Relaxed structures: I4/mmm In(001) on C2/m TaSb2(20-1)

10 cells of In(001) on 4 of TaSb2(20-1), with [120] along [010]; the film is strained by −0.7% and −2.2% in the plane and +3.4% along its normal. The learned potential PET-MAD placed the film on the substrate, for up to three pairs of terminations. DFT then relaxed up to 6 Å on each side of the interface, with the rest of the substrate held and the rest of the film rigid, and the same atoms of each slab alone.

The interface (In50Sb48Ta24), relaxed in r2SCAN+rVV10:
122
Lattice="-7.3437 0 0 0 -14.4683 0 0 0 38.4" pbc="T T F"
Sb -3.677 -7.962 6.525
Sb -0.006 -7.962 6.525
Sb -5.513 -0.728 6.525
Sb -1.842 -0.728 6.525
Sb -3.676 -12.014 6.774
Sb -0.004 -12.014 6.774
Sb -5.512 -4.779 6.774
Sb -1.84 -4.779 6.774
Ta -5.514 -9.907 7.64
Ta -1.842 -9.907 7.64
Ta -3.678 -2.673 7.64
Ta -0.006 -2.673 7.64
Ta -3.675 -14.312 8.703
Ta -0.004 -14.312 8.703
Ta -5.511 -7.077 8.703
Ta -1.839 -7.077 8.703
Sb -5.513 -12.23 9.249
Sb -1.841 -12.23 9.249
Sb -3.677 -4.996 9.249
Sb -0.005 -4.996 9.249
Sb -3.675 -9.118 9.674
Sb -0.003 -9.118 9.674
Sb -5.51 -1.884 9.674
Sb -1.839 -1.884 9.674
Sb -5.508 -7.261 11.616
Sb -1.836 -7.261 11.616
Sb -3.672 -0.027 11.616
Sb 0 -0.027 11.616
Sb -5.508 -11.389 11.938
Sb -1.836 -11.389 11.938
Sb -3.672 -4.155 11.938
Sb 0 -4.155 11.938
Ta -3.672 -9.311 12.576
Ta 0 -9.311 12.576
Ta -5.508 -2.077 12.576
Ta -1.836 -2.077 12.576
Ta -5.508 -13.666 13.722
Ta -1.836 -13.666 13.722
Ta -3.672 -6.432 13.722
Ta 0 -6.432 13.722
Sb -3.672 -11.588 14.36
Sb 0 -11.588 14.36
Sb -5.508 -4.354 14.36
Sb -1.836 -4.354 14.36
Sb -5.508 -8.482 14.682
Sb -1.836 -8.482 14.682
Sb -3.672 -1.248 14.682
Sb 0 -1.248 14.682
Sb -5.498 -13.854 16.664
Sb -1.827 -13.857 16.661
Sb -3.676 -6.632 16.655
Sb -0.007 -6.632 16.66
Sb -3.672 -10.751 17.076
Sb 0.001 -10.75 17.072
Sb -5.497 -3.502 17.055
Sb -1.837 -3.504 17.054
Ta -7.338 -1.433 17.622
Ta -3.66 -1.43 17.623
Ta -5.514 -8.671 17.656
Ta -1.837 -8.675 17.674
Ta -3.652 -13.051 18.745
Ta -7.33 -13.044 18.736
Ta -5.518 -5.769 18.716
Ta -1.846 -5.779 18.712
Sb -5.487 -11.012 19.592
Sb -1.826 -11.01 19.596
Sb -3.677 -3.732 19.6
Sb -0.015 -3.734 19.573
Sb -7.341 -7.75 19.713
Sb -3.696 -7.74 19.689
Sb -5.49 -0.585 19.695
Sb -1.815 -0.584 19.702
In -1.886 -5.588 21.623
In -3.612 -13.242 21.746
In -7.306 -13.102 21.672
In -5.501 -5.265 21.692
In -1.13 -2.316 22.128
In -5.088 -2.173 22.238
In -5.361 -10.683 22.523
In -2.1 -10.377 22.462
In -3.951 -7.965 22.62
In -7.116 -8.152 22.663
In -0.175 -5.024 24.098
In -1.609 -13.518 24.17
In -3.355 -4.588 24.152
In -5.535 -13.692 24.3
In -3.16 -1.559 24.564
In -0.083 -10.878 24.734
In -1.9 -8.04 24.92
In -6.974 -2.04 24.867
In -3.724 -11.079 25.114
In -5.286 -6.785 25.147
In -2.994 -13.172 27.318
In -5.931 -11.725 27.318
In -1.525 -10.278 27.318
In -4.462 -8.832 27.318
In -0.056 -7.385 27.318
In -2.994 -5.938 27.318
In -5.931 -4.491 27.318
In -1.525 -3.044 27.318
In -4.462 -1.597 27.318
In -0.056 -0.151 27.318
In -5.199 -13.902 29.713
In -0.793 -12.456 29.713
In -3.731 -11.009 29.713
In -6.668 -9.562 29.713
In -2.262 -8.115 29.713
In -5.199 -6.668 29.713
In -0.793 -5.221 29.713
In -3.731 -3.775 29.713
In -6.668 -2.328 29.713
In -2.262 -0.881 29.713
In -2.996 -13.177 32.121
In -5.934 -11.73 32.121
In -1.527 -10.283 32.121
In -4.465 -8.836 32.121
In -0.058 -7.389 32.121
In -2.996 -5.942 32.121
In -5.934 -4.495 32.121
In -1.527 -3.049 32.121
In -4.465 -1.602 32.121
In -0.058 -0.155 32.121

The strained slab of I4/mmm In(001) alone (In50), relaxed in r2SCAN+rVV10:
50
Lattice="-7.3437 0 0 0 -14.4683 0 0 0 23.04" pbc="T T F"
In -3.099 -13.228 6.588
In -6.037 -11.781 6.588
In -1.631 -10.334 6.588
In -4.568 -8.887 6.588
In -0.162 -7.44 6.588
In -3.099 -5.994 6.588
In -6.037 -4.547 6.588
In -1.631 -3.1 6.588
In -4.568 -1.653 6.588
In -0.162 -0.206 6.588
In -5.302 -13.951 9.061
In -0.895 -12.504 9.061
In -3.833 -11.057 9.061
In -6.77 -9.61 9.061
In -2.364 -8.163 9.061
In -5.302 -6.716 9.061
In -0.895 -5.27 9.061
In -3.833 -3.823 9.061
In -6.77 -2.376 9.061
In -2.364 -0.929 9.061
In -3.094 -13.227 11.519
In -6.031 -11.78 11.519
In -1.625 -10.334 11.519
In -4.562 -8.887 11.519
In -0.156 -7.44 11.519
In -3.094 -5.993 11.519
In -6.031 -4.546 11.519
In -1.625 -3.099 11.519
In -4.562 -1.653 11.519
In -0.156 -0.206 11.519
In -5.299 -13.958 13.914
In -0.893 -12.511 13.914
In -3.83 -11.064 13.914
In -6.768 -9.617 13.914
In -2.362 -8.17 13.914
In -5.299 -6.723 13.914
In -0.893 -5.277 13.914
In -3.83 -3.83 13.914
In -6.768 -2.383 13.914
In -2.362 -0.936 13.914
In -3.096 -13.232 16.322
In -6.034 -11.785 16.322
In -1.627 -10.338 16.322
In -4.565 -8.891 16.322
In -0.159 -7.444 16.322
In -3.096 -5.997 16.322
In -6.034 -4.551 16.322
In -1.627 -3.104 16.322
In -4.565 -1.657 16.322
In -0.159 -0.21 16.322
